Relaxed structures: Pm-3m BaMoO3(100) on Im-3m W(110)

4 cells of BaMoO3(100) on 9 of W(110), with [001] along [1-12]; the film is strained by +1.8% and −4.0% in the plane and +1.1% along its normal. The learned potential PET-MAD placed the film on the substrate, for up to three pairs of terminations. DFT then relaxed up to 6 Å on each side of the interface, with the rest of the substrate held and the rest of the film rigid, and the same atoms of each slab alone.

The interface (12 Ba, 12 Mo, 36 O and 54 W atoms), relaxed in r2SCAN+rVV10:
114
Lattice="0 7.7376 0 -8.2069 0 0 0 0 38.4" pbc="T T F"
W -7.294 1.292 7.433
W -4.559 1.292 7.433
W -1.823 1.292 7.433
W -8.206 3.872 7.433
W -5.47 3.872 7.433
W -2.735 3.872 7.433
W -6.382 6.451 7.433
W -3.647 6.451 7.433
W -0.911 6.451 7.433
W -8.206 0.001 9.584
W -5.47 0.001 9.584
W -2.734 0.001 9.584
W -6.382 2.58 9.584
W -3.646 2.58 9.584
W -0.911 2.58 9.584
W -7.294 5.16 9.584
W -4.558 5.16 9.584
W -1.823 5.16 9.584
W -7.295 1.29 11.812
W -4.559 1.29 11.812
W -1.824 1.29 11.812
W -5.471 3.869 11.812
W -2.736 3.869 11.812
W 0 3.869 11.812
W -6.383 6.448 11.812
W -3.647 6.448 11.812
W -0.912 6.448 11.812
W -6.384 2.579 14.023
W -3.64 2.583 14.034
W -0.92 2.575 14.034
W -7.307 5.162 14.047
W -4.549 5.178 14.048
W -1.831 5.169 14.046
W -5.46 7.733 14.047
W -2.73 7.727 14.046
W -0.011 7.717 14.048
W -7.332 1.204 16.188
W -4.541 1.294 16.229
W -0.021 3.864 16.229
W -5.436 3.954 16.187
W -1.83 1.29 16.298
W -2.731 3.868 16.297
W -6.384 6.448 16.326
W -0.93 6.42 16.359
W -3.631 6.475 16.36
W -6.383 2.581 18.115
W -0.753 2.412 18.527
W -3.808 2.747 18.527
W -5.523 0.146 18.564
W -2.783 0.251 18.628
W -1.78 4.907 18.628
W -7.247 5.015 18.561
W -4.472 5.411 18.653
W -0.091 7.485 18.652
Mo -6.386 2.579 20.449
O -0.217 2.271 20.632
Mo -2.282 2.579 20.565
O -4.346 2.888 20.634
Mo -6.386 6.447 20.613
Mo -2.283 6.448 20.609
O -5.914 0.661 20.697
O -6.851 4.495 20.704
O -4.349 5.902 20.699
O -0.213 6.994 20.699
O -2.683 0.648 20.769
O -1.877 4.511 20.767
Ba -4.343 0.652 22.809
Ba -0.235 0.691 22.825
Ba -4.332 4.468 22.824
Ba -0.223 4.507 22.81
O -2.283 2.58 22.908
O -6.386 6.449 22.853
O -2.283 6.448 22.861
O -6.386 2.578 23.001
O -6.395 0.641 24.926
O -2.274 0.643 24.911
Mo -6.386 2.58 24.922
O -4.334 2.566 24.938
Mo -2.283 2.58 24.912
O -0.231 2.594 24.938
O -6.378 4.52 24.925
O -2.292 4.518 24.912
Mo -6.386 6.449 24.888
Mo -2.283 6.449 24.885
O -0.234 6.441 24.899
O -4.332 6.457 24.899
Ba -4.337 0.644 26.94
Ba -0.234 0.644 26.94
O -6.384 2.582 26.935
O -2.28 2.582 26.935
Ba -4.337 4.513 26.94
Ba -0.234 4.513 26.94
O -6.384 6.451 26.935
O -2.28 6.451 26.935
O -6.382 0.644 28.994
O -2.279 0.644 28.994
Mo -6.386 2.579 28.987
O -4.331 2.579 29.018
Mo -2.283 2.579 28.987
O -0.228 2.579 29.018
O -6.382 4.512 28.994
O -2.279 4.512 28.994
Mo -6.386 6.448 28.987
O -4.331 6.448 29.018
Mo -2.283 6.448 28.987
O -0.228 6.448 29.018
Ba -4.332 0.645 30.958
Ba -0.228 0.645 30.958
O -6.385 2.578 31.016
O -2.281 2.578 31.016
Ba -4.332 4.514 30.958
Ba -0.228 4.514 30.958
O -6.385 6.447 31.016
O -2.281 6.447 31.016

The strained slab of Pm-3m BaMoO3(100) alone (12 Ba, 12 Mo and 36 O atoms), relaxed in r2SCAN+rVV10:
60
Lattice="0 7.7376 0 -8.2069 0 0 0 0 24" pbc="T T F"
O -6.398 0.642 6.949
O -2.295 0.642 6.949
O -6.398 4.51 6.949
O -2.294 4.51 6.949
Mo -6.397 2.576 7.039
O -4.346 2.576 6.969
Mo -2.294 2.576 7.039
O -0.243 2.576 6.969
Mo -6.398 6.445 7.039
O -4.346 6.445 6.969
Mo -2.295 6.445 7.039
O -0.242 6.444 6.969
Ba -4.346 0.642 8.896
Ba -0.243 0.642 8.896
Ba -4.346 4.51 8.896
Ba -0.243 4.51 8.896
O -6.398 2.576 9.004
O -2.295 2.576 9.004
O -6.398 6.445 9.004
O -2.295 6.445 9.004
O -6.398 0.642 11.013
O -2.295 0.642 11.013
Mo -6.398 2.576 11.026
O -4.346 2.576 11.016
Mo -2.294 2.576 11.026
O -0.242 2.576 11.016
O -6.398 4.51 11.013
O -2.295 4.51 11.013
Mo -6.398 6.445 11.026
O -4.346 6.444 11.016
Mo -2.294 6.445 11.026
O -0.242 6.444 11.016
Ba -4.349 0.639 13.019
Ba -0.246 0.639 13.019
O -6.396 2.577 13.014
O -2.293 2.577 13.014
Ba -4.349 4.508 13.019
Ba -0.246 4.508 13.019
O -6.396 6.446 13.014
O -2.293 6.446 13.014
O -6.394 0.639 15.074
O -2.291 0.639 15.074
Mo -6.398 2.574 15.067
O -4.343 2.574 15.098
Mo -2.295 2.574 15.067
O -0.24 2.574 15.098
O -6.394 4.508 15.074
O -2.291 4.508 15.074
Mo -6.398 6.443 15.067
O -4.343 6.443 15.098
Mo -2.295 6.443 15.067
O -0.24 6.443 15.098
Ba -4.344 0.641 17.038
Ba -0.241 0.641 17.038
Ba -4.344 4.51 17.038
Ba -0.241 4.51 17.038
O -6.397 2.573 17.096
O -2.294 2.573 17.096
O -6.397 6.442 17.096
O -2.294 6.442 17.096
